Relaxed structures from a DFT study of Au on Mo's site at the 1/2⟨111⟩ 71° mixed dislocation in Mo (Im-3m)

They can include metastable forms and reference structures, such as a clean host or a free molecule. Learned potentials proposed many of the starting structures, and made any amorphous part.

The defect in the dipole's cell (AuMo608), relaxed in PBEsol with the first 426 atoms held:
609
Lattice="37.2058 0 -0.4518 1.2365 31.0146 0.4354 0 0 8.1315" pbc="T T T"
Mo 36.503 13.11 -0.17
Mo 32.739 15.192 -0.154
Mo 25.064 1.937 -0.149
Mo 32.927 1.933 -0.083
Mo 28.993 4.07 -0.117
Mo 36.82 4.25 -0.085
Mo 21.181 4.267 -0.144
Mo 25.13 6.333 -0.12
Mo 32.86 6.316 -0.112
Mo 17.371 6.608 -0.111
Mo 28.992 8.49 -0.117
Mo 36.648 8.634 -0.127
Mo 21.357 8.67 -0.1
Mo 32.789 10.741 -0.128
Mo 25.204 10.775 -0.101
Mo 28.992 12.929 -0.115
Mo 21.506 13.174 -0.055
Mo 25.257 15.262 -0.067
Mo 13.905 9.036 0.001
Mo 17.725 11.089 -0.047
Mo 21.602 17.72 0.013
Mo 25.364 19.785 -0.009
Mo 10.41 11.468 0.111
Mo 25.914 24.302 0.098
Mo 22.092 26.64 0.133
Mo 6.924 9.01 0.228
Mo 2.95 15.581 0.2
Mo 26.207 28.594 0.22
Mo 22.271 30.952 0.219
Mo 3.434 6.584 0.337
Mo 3.089 11.046 0.273
Mo 30.236 26.26 0.323
Mo 30.23 30.675 0.32
Mo 3.693 2.279 0.429
Mo 7.634 4.643 0.438
Mo 34.261 28.602 0.422
Mo 38.205 30.953 0.424
Mo 34.562 24.32 0.545
Mo 11.747 2.535 0.604
Mo 19.779 2.158 0.719
Mo 15.888 4.507 0.737
Mo 11.963 6.821 0.708
Mo 35.222 15.301 0.719
Mo 35.098 19.82 0.652
Mo 31.366 21.813 0.748
Mo 27.685 1.873 0.775
Mo 35.569 2.031 0.842
Mo 31.592 4.093 0.797
Mo 23.794 4.17 0.767
Mo 27.705 6.286 0.785
Mo 35.445 6.386 0.794
Mo 19.969 6.503 0.786
Mo 31.546 8.502 0.784
Mo 23.896 8.584 0.795
Mo 16.336 8.886 0.841
Mo 27.727 10.72 0.792
Mo 35.31 10.815 0.764
Mo 20.198 10.967 0.831
Mo 31.505 12.939 0.774
Mo 23.987 13.062 0.827
Mo 27.742 15.172 0.808
Mo 31.481 17.376 0.753
Mo 27.792 19.628 0.838
Mo 20.321 15.509 0.894
Mo 24.059 17.587 0.887
Mo 24.305 22.133 0.948
Mo 9.275 9.206 1.041
Mo 12.848 11.391 0.952
Mo 1.182 26.657 0.961
Mo 5.542 11.198 1.137
Mo 1.664 17.777 1.082
Mo 28.678 24.198 1.081
Mo 24.753 26.512 1.052
Mo 20.862 28.861 1.069
Mo 24.936 30.825 1.146
Mo 6.079 6.699 1.244
Mo 1.978 8.735 1.219
Mo 1.771 13.242 1.159
Mo 28.894 28.484 1.185
Mo 2.253 4.361 1.279
Mo 32.871 30.719 1.268
Mo 2.436 0.066 1.365
Mo 6.379 2.417 1.367
Mo 33.007 26.376 1.351
Mo 36.948 28.74 1.36
Mo 10.405 4.759 1.465
Mo 37.551 19.973 1.516
Mo 37.207 24.435 1.452
Mo 18.37 0.067 1.57
Mo 22.428 2.039 1.639
Mo 14.434 2.425 1.569
Mo 37.691 15.438 1.589
Mo 33.953 17.482 1.607
Mo 33.717 22.009 1.561
Mo 30.302 1.872 1.702
Mo 26.396 4.1 1.68
Mo 34.199 4.157 1.712
Mo 18.549 4.379 1.656
Mo 30.28 6.28 1.691
Mo 22.553 6.41 1.687
Mo 14.726 6.717 1.691
Mo 26.442 8.519 1.693
Mo 34.1 8.553 1.686
Mo 18.83 8.77 1.719
Mo 30.258 10.707 1.687
Mo 22.694 10.862 1.719
Mo 26.483 12.975 1.71
Mo 34.012 13.005 1.66
Mo 30.241 15.144 1.683
Mo 30.231 19.551 1.678
Mo 15.277 11.234 1.798
Mo 19.039 13.299 1.776
Mo 22.786 15.382 1.77
Mo 26.517 17.452 1.752
Mo 22.916 19.93 1.836
Mo 26.736 21.983 1.788
Mo 11.562 9.219 1.891
Mo 23.269 24.411 1.9
Mo 7.973 11.368 1.982
Mo 4.231 13.387 2.03
Mo 27.464 26.366 2.005
Mo 23.527 28.731 1.992
Mo 0.83 6.478 2.149
Mo 4.482 8.855 2.097
Mo 0.609 10.919 2.105
Mo 27.591 30.718 2.084
Mo 1.02 2.149 2.216
Mo 4.919 4.491 2.198
Mo 8.834 6.815 2.218
Mo 31.571 28.487 2.169
Mo 35.532 30.827 2.206
Mo 9.07 2.532 2.331
Mo 31.807 24.203 2.282
Mo 35.722 26.528 2.302
Mo 36.159 22.164 2.403
Mo 17.114 2.289 2.507
Mo 13.177 4.653 2.495
Mo 36.503 13.11 2.54
Mo 36.41 17.632 2.47
Mo 32.668 19.651 2.517
Mo 25.064 1.937 2.562
Mo 32.927 1.933 2.628
Mo 28.993 4.07 2.593
Mo 36.82 4.25 2.625
Mo 21.181 4.267 2.567
Mo 25.13 6.333 2.59
Mo 32.86 6.316 2.599
Mo 17.371 6.608 2.6
Mo 28.992 8.49 2.594
Mo 36.648 8.634 2.584
Mo 21.357 8.67 2.61
Mo 32.789 10.741 2.583
Mo 25.204 10.775 2.61
Mo 28.992 12.929 2.596
Mo 32.739 15.192 2.556
Mo 25.257 15.262 2.644
Mo 28.991 17.365 2.607
Mo 29.079 21.8 2.609
Mo 13.905 9.036 2.712
Mo 17.725 11.089 2.663
Mo 21.506 13.174 2.656
Mo 21.602 17.72 2.723
Mo 25.364 19.785 2.702
Mo 2.414 28.87 2.735
Mo 10.41 11.467 2.822
Mo 25.915 24.302 2.808
Mo 22.092 26.64 2.843
Mo 6.924 9.01 2.939
Mo 2.95 15.581 2.911
Mo 26.207 28.594 2.931
Mo 22.271 30.952 2.93
Mo 3.434 6.584 3.047
Mo 3.089 11.046 2.983
Mo 30.236 26.26 3.034
Mo 30.23 30.675 3.031
Mo 3.693 2.279 3.139
Mo 7.634 4.643 3.148
Mo 34.261 28.602 3.132
Mo 38.205 30.953 3.135
Mo 11.747 2.535 3.315
Mo 34.562 24.32 3.256
Mo 19.779 2.158 3.43
Mo 15.888 4.507 3.448
Mo 11.963 6.821 3.419
Mo 35.222 15.301 3.429
Mo 35.098 19.82 3.363
Mo 27.685 1.873 3.485
Mo 31.592 4.093 3.508
Mo 23.794 4.17 3.477
Mo 27.705 6.286 3.495
Mo 35.445 6.386 3.505
Mo 19.969 6.503 3.497
Mo 31.546 8.502 3.495
Mo 23.896 8.584 3.505
Mo 27.727 10.72 3.502
Mo 35.31 10.815 3.475
Mo 20.198 10.967 3.542
Mo 31.505 12.939 3.485
Mo 23.987 13.062 3.537
Mo 27.742 15.172 3.518
Mo 31.481 17.376 3.464
Mo 27.792 19.628 3.548
Mo 31.366 21.813 3.458
Mo 35.569 2.031 3.553
Mo 16.336 8.886 3.552
Mo 20.321 15.509 3.605
Mo 24.059 17.587 3.598
Mo 12.848 11.391 3.662
Mo 24.305 22.133 3.658
Mo 1.182 26.657 3.671
Mo 9.274 9.205 3.752
Mo 5.542 11.198 3.848
Mo 1.664 17.777 3.792
Mo 28.677 24.197 3.791
Mo 24.753 26.512 3.762
Mo 20.862 28.861 3.78
Mo 1.978 8.735 3.929
Mo 1.771 13.242 3.869
Mo 28.894 28.484 3.895
Mo 24.936 30.825 3.857
Mo 2.253 4.361 3.99
Mo 6.079 6.699 3.954
Mo 32.871 30.719 3.978
Mo 2.436 0.066 4.075
Mo 6.379 2.417 4.078
Mo 33.007 26.376 4.062
Mo 36.948 28.74 4.071
Mo 10.405 4.759 4.176
Mo 37.551 19.973 4.227
Mo 37.207 24.435 4.163
Mo 18.37 0.067 4.28
Mo 22.428 2.039 4.349
Mo 14.434 2.425 4.279
Mo 37.691 15.438 4.299
Mo 33.953 17.482 4.318
Mo 33.717 22.009 4.271
Mo 30.302 1.872 4.413
Mo 26.396 4.1 4.39
Mo 34.199 4.157 4.423
Mo 18.549 4.379 4.367
Mo 30.28 6.28 4.402
Mo 22.553 6.41 4.398
Mo 14.726 6.717 4.402
Mo 26.442 8.519 4.404
Mo 34.1 8.553 4.396
Mo 18.83 8.77 4.429
Mo 30.258 10.707 4.397
Mo 22.694 10.862 4.429
Mo 26.483 12.975 4.42
Mo 34.012 13.005 4.37
Mo 30.241 15.144 4.393
Mo 30.231 19.551 4.388
Mo 15.277 11.234 4.509
Mo 19.039 13.299 4.487
Mo 22.786 15.382 4.48
Mo 26.517 17.452 4.462
Mo 22.916 19.93 4.547
Mo 26.736 21.983 4.498
Mo 11.562 9.219 4.602
Mo 23.269 24.411 4.61
Mo 7.973 11.368 4.693
Mo 4.231 13.387 4.741
Mo 27.464 26.366 4.715
Mo 23.527 28.731 4.703
Mo 4.482 8.855 4.808
Mo 0.609 10.919 4.816
Mo 27.591 30.718 4.794
Mo 1.02 2.149 4.926
Mo 4.919 4.491 4.909
Mo 0.83 6.478 4.86
Mo 8.834 6.815 4.928
Mo 31.571 28.487 4.879
Mo 35.532 30.827 4.917
Mo 9.07 2.532 5.041
Mo 31.806 24.204 4.992
Mo 35.722 26.528 5.012
Mo 36.159 22.164 5.113
Mo 17.114 2.289 5.218
Mo 13.177 4.653 5.205
Mo 36.41 17.632 5.18
Mo 32.668 19.651 5.228
Mo 25.064 1.937 5.272
Mo 32.927 1.933 5.338
Mo 28.993 4.07 5.304
Mo 36.82 4.25 5.336
Mo 21.181 4.267 5.277
Mo 25.13 6.333 5.301
Mo 32.86 6.316 5.309
Mo 17.371 6.608 5.31
Mo 28.992 8.49 5.304
Mo 36.648 8.634 5.294
Mo 21.357 8.67 5.321
Mo 32.788 10.741 5.293
Mo 25.204 10.775 5.32
Mo 28.992 12.929 5.307
Mo 36.503 13.11 5.251
Mo 32.739 15.192 5.267
Mo 28.991 17.365 5.318
Mo 29.079 21.8 5.319
Mo 13.905 9.036 5.422
Mo 17.725 11.089 5.374
Mo 21.506 13.174 5.366
Mo 25.257 15.262 5.354
Mo 21.602 17.721 5.434
Mo 25.364 19.785 5.412
Mo 2.414 28.87 5.445
Mo 10.41 11.467 5.532
Mo 25.914 24.302 5.519
Mo 6.924 9.01 5.649
Mo 2.95 15.581 5.621
Mo 22.092 26.64 5.554
Mo 26.207 28.594 5.641
Mo 22.271 30.952 5.64
Mo 3.089 11.046 5.694
Mo 30.235 26.26 5.744
Mo 30.23 30.675 5.741
Mo 3.693 2.279 5.85
Mo 3.434 6.584 5.758
Mo 34.261 28.602 5.843
Mo 38.205 30.953 5.845
Mo 7.634 4.642 5.859
Mo 11.747 2.535 6.025
Mo 34.561 24.32 5.966
Mo 19.779 2.158 6.14
Mo 11.963 6.821 6.129
Mo 35.222 15.301 6.14
Mo 35.098 19.82 6.073
Mo 27.685 1.873 6.196
Mo 31.592 4.093 6.218
Mo 23.794 4.17 6.188
Mo 15.888 4.507 6.158
Mo 27.705 6.286 6.206
Mo 35.445 6.386 6.215
Mo 19.969 6.503 6.207
Mo 31.546 8.502 6.205
Mo 23.896 8.584 6.216
Mo 27.727 10.72 6.213
Mo 35.31 10.815 6.185
Mo 31.505 12.939 6.195
Mo 23.987 13.062 6.248
Mo 27.742 15.172 6.229
Mo 31.481 17.376 6.174
Mo 31.366 21.813 6.169
Mo 35.569 2.031 6.263
Mo 16.336 8.886 6.262
Mo 20.198 10.967 6.252
Mo 20.321 15.509 6.315
Mo 24.059 17.587 6.308
Mo 27.792 19.628 6.259
Mo 12.848 11.39 6.373
Mo 24.305 22.133 6.369
Mo 1.182 26.657 6.382
Mo 9.274 9.206 6.463
Mo 1.664 17.777 6.503
Mo 28.677 24.197 6.502
Mo 24.753 26.512 6.473
Mo 20.862 28.861 6.49
Mo 1.978 8.735 6.64
Mo 5.542 11.198 6.558
Mo 1.771 13.242 6.58
Mo 28.894 28.484 6.606
Mo 24.936 30.826 6.567
Mo 2.253 4.361 6.7
Mo 6.079 6.699 6.665
Mo 32.871 30.719 6.689
Mo 2.436 0.066 6.786
Mo 6.379 2.417 6.789
Mo 33.007 26.376 6.772
Mo 36.948 28.74 6.781
Mo 10.405 4.758 6.887
Mo 37.551 19.973 6.937
Mo 37.207 24.435 6.873
Mo 18.37 0.067 6.991
Mo 14.434 2.425 6.99
Mo 37.691 15.438 7.009
Mo 33.953 17.482 7.028
Mo 33.717 22.009 6.981
Mo 30.302 1.872 7.124
Mo 22.428 2.039 7.06
Mo 26.396 4.1 7.101
Mo 34.199 4.157 7.134
Mo 18.549 4.379 7.078
Mo 30.28 6.28 7.113
Mo 22.553 6.41 7.109
Mo 14.726 6.717 7.113
Mo 26.442 8.519 7.115
Mo 34.1 8.553 7.107
Mo 18.83 8.77 7.14
Mo 30.258 10.707 7.108
Mo 22.694 10.862 7.14
Mo 26.483 12.975 7.131
Mo 34.012 13.005 7.081
Mo 30.241 15.144 7.104
Mo 30.231 19.551 7.098
Mo 15.277 11.234 7.22
Mo 19.039 13.299 7.198
Mo 22.786 15.382 7.191
Mo 26.517 17.452 7.172
Mo 26.736 21.983 7.208
Mo 11.562 9.219 7.313
Mo 22.916 19.93 7.257
Mo 23.269 24.411 7.32
Mo 7.973 11.368 7.404
Mo 27.464 26.366 7.425
Mo 23.527 28.731 7.413
Mo 4.482 8.855 7.519
Mo 0.609 10.919 7.527
Mo 4.231 13.387 7.452
Mo 27.591 30.718 7.504
Mo 1.02 2.149 7.637
Mo 4.919 4.491 7.62
Mo 0.83 6.478 7.571
Mo 8.834 6.815 7.639
Mo 31.571 28.487 7.589
Mo 35.532 30.827 7.627
Mo 31.807 24.204 7.702
Mo 35.722 26.528 7.722
Mo 9.07 2.532 7.752
Mo 36.159 22.164 7.823
Mo 17.114 2.289 7.929
Mo 13.177 4.653 7.916
Mo 36.41 17.632 7.89
Mo 32.668 19.651 7.938
Mo 28.991 17.365 8.028
Mo 29.078 21.8 8.029
Mo 2.414 28.87 8.156
Mo 14.125 13.565 0.037
Mo 17.856 15.636 0.018
Mo 10.399 15.873 0.105
Mo 21.811 22.249 0.07
Mo 6.688 13.537 0.182
Mo 7.77 0.3 0.521
Mo 15.707 0.195 0.643
Mo 16.582 13.431 0.902
Mo 5.072 28.987 0.947
Mo 9.16 13.642 1.036
Mo 12.898 15.846 0.981
Mo 16.655 17.956 0.962
Mo 9.135 18.076 1.011
Mo 20.443 20.051 0.958
Mo 5.332 20.204 1.024
Mo 12.945 20.24 0.978
Mo 1.455 22.284 1.022
Mo 16.751 22.433 0.989
Mo 9.026 22.516 0.982
Mo 20.672 24.516 1.003
Mo 5.197 24.632 0.994
Mo 12.972 24.793 0.978
Mo 16.846 26.848 1.021
Mo 9.047 26.929 0.987
Mo 12.955 29.144 1.013
Mo 5.418 15.718 1.071
Mo 10.411 0.344 1.468
Mo 19.136 17.844 1.843
Mo 11.65 13.653 1.893
Mo 7.902 15.824 1.944
Mo 15.385 15.755 1.854
Mo 11.65 18.081 1.903
Mo 15.444 20.238 1.89
Mo 7.847 20.273 1.916
Mo 19.286 22.348 1.89
Mo 3.992 22.384 1.914
Au 11.654 22.53 1.905
Mo 7.773 24.706 1.899
Mo 15.519 24.689 1.908
Mo 3.821 26.769 1.873
Mo 19.461 26.752 1.932
Mo 11.648 26.955 1.904
Mo 7.713 29.087 1.872
Mo 15.579 29.083 1.936
Mo 4.138 17.908 1.959
Mo 5.108 0.193 2.293
Mo 13.05 0.301 2.415
Mo 14.124 13.566 2.748
Mo 17.856 15.636 2.728
Mo 10.4 15.874 2.817
Mo 6.63 18.014 2.839
Mo 14.16 18.039 2.792
Mo 2.826 20.1 2.845
Mo 17.947 20.156 2.78
Mo 10.352 20.253 2.833
Mo 21.813 22.249 2.78
Mo 6.537 22.464 2.817
Mo 14.272 22.497 2.829
Mo 2.605 24.541 2.801
Mo 18.088 24.609 2.811
Mo 10.325 24.796 2.828
Mo 6.443 26.861 2.786
Mo 14.247 26.921 2.822
Mo 10.34 29.145 2.796
Mo 6.687 13.534 2.892
Mo 18.213 28.98 2.859
Mo 7.769 0.302 3.232
Mo 15.705 0.193 3.353
Mo 16.582 13.433 3.612
Mo 9.159 13.64 3.746
Mo 12.9 15.845 3.692
Mo 16.655 17.955 3.673
Mo 9.127 18.063 3.73
Mo 20.446 20.051 3.668
Mo 5.331 20.204 3.735
Mo 12.898 20.328 3.688
Mo 1.457 22.283 3.732
Mo 16.764 22.434 3.71
Mo 9.131 22.516 3.692
Mo 20.674 24.515 3.713
Mo 5.196 24.631 3.704
Mo 12.917 24.699 3.689
Mo 16.847 26.85 3.732
Mo 9.04 26.941 3.707
Mo 5.07 28.989 3.657
Mo 12.957 29.145 3.723
Mo 5.418 15.716 3.781
Mo 10.41 0.343 4.179
Mo 11.649 13.654 4.603
Mo 15.385 15.755 4.565
Mo 19.135 17.846 4.554
Mo 11.652 18.085 4.616
Mo 15.439 20.238 4.602
Mo 7.848 20.276 4.63
Mo 19.287 22.348 4.603
Mo 3.992 22.384 4.625
Mo 7.776 24.701 4.612
Mo 15.515 24.689 4.622
Mo 3.822 26.769 4.584
Mo 19.461 26.751 4.642
Mo 11.651 26.951 4.617
Mo 7.713 29.088 4.585
Mo 15.578 29.083 4.647
Mo 7.901 15.823 4.657
Mo 4.139 17.907 4.67
Mo 11.648 22.527 4.673
Mo 5.11 0.191 5.003
Mo 13.05 0.303 5.124
Mo 17.857 15.636 5.439
Mo 14.124 13.565 5.457
Mo 10.398 15.872 5.527
Mo 14.152 18.055 5.493
Mo 17.951 20.158 5.49
Mo 10.38 20.303 5.527
Mo 21.81 22.249 5.491
Mo 6.555 22.465 5.516
Mo 14.208 22.498 5.52
Mo 2.603 24.542 5.511
Mo 18.091 24.609 5.522
Mo 10.357 24.745 5.521
Mo 6.441 26.864 5.495
Mo 14.237 26.906 5.521
Mo 10.339 29.148 5.506
Mo 6.688 13.537 5.603
Mo 6.629 18.012 5.55
Mo 2.825 20.098 5.555
Mo 18.215 28.98 5.569
Mo 7.77 0.302 5.943
Mo 15.705 0.193 6.064
Mo 16.581 13.432 6.323
Mo 12.9 15.844 6.402
Mo 16.655 17.955 6.382
Mo 9.143 18.091 6.443
Mo 20.445 20.05 6.38
Mo 5.329 20.205 6.446
Mo 12.917 20.29 6.415
Mo 1.458 22.283 6.443
Mo 16.732 22.434 6.422
Mo 9.087 22.515 6.421
Mo 20.674 24.517 6.425
Mo 5.194 24.632 6.415
Mo 12.94 24.738 6.418
Mo 9.057 26.914 6.419
Mo 16.848 26.851 6.443
Mo 5.07 28.988 6.369
Mo 12.956 29.146 6.434
Mo 9.16 13.64 6.458
Mo 5.417 15.717 6.493
Mo 10.412 0.343 6.889
Mo 11.65 13.654 7.313
Mo 15.385 15.754 7.273
Mo 19.135 17.844 7.264
Mo 11.648 18.086 7.322
Mo 15.442 20.241 7.308
Mo 7.851 20.273 7.335
Mo 19.286 22.349 7.31
Mo 3.991 22.384 7.333
Mo 11.649 22.529 7.268
Mo 7.777 24.706 7.317
Mo 15.516 24.684 7.327
Mo 3.821 26.768 7.294
Mo 11.645 26.952 7.322
Mo 7.714 29.087 7.292
Mo 7.901 15.825 7.364
Mo 4.138 17.909 7.38
Mo 19.459 26.752 7.353
Mo 15.579 29.084 7.354
Mo 5.109 0.192 7.714
Mo 13.051 0.303 7.836
Mo 14.167 18.027 8.206
Mo 17.948 20.157 8.201
Mo 6.523 22.465 8.229
Mo 14.163 22.499 8.249
Mo 2.603 24.541 8.223
Mo 18.089 24.608 8.233
Mo 10.378 24.707 8.249
Mo 6.442 26.863 8.206
Mo 14.255 26.935 8.233
Mo 10.338 29.146 8.217
Mo 6.63 18.013 8.26
Mo 2.824 20.099 8.267
Mo 10.401 20.343 8.255
Mo 18.215 28.982 8.281
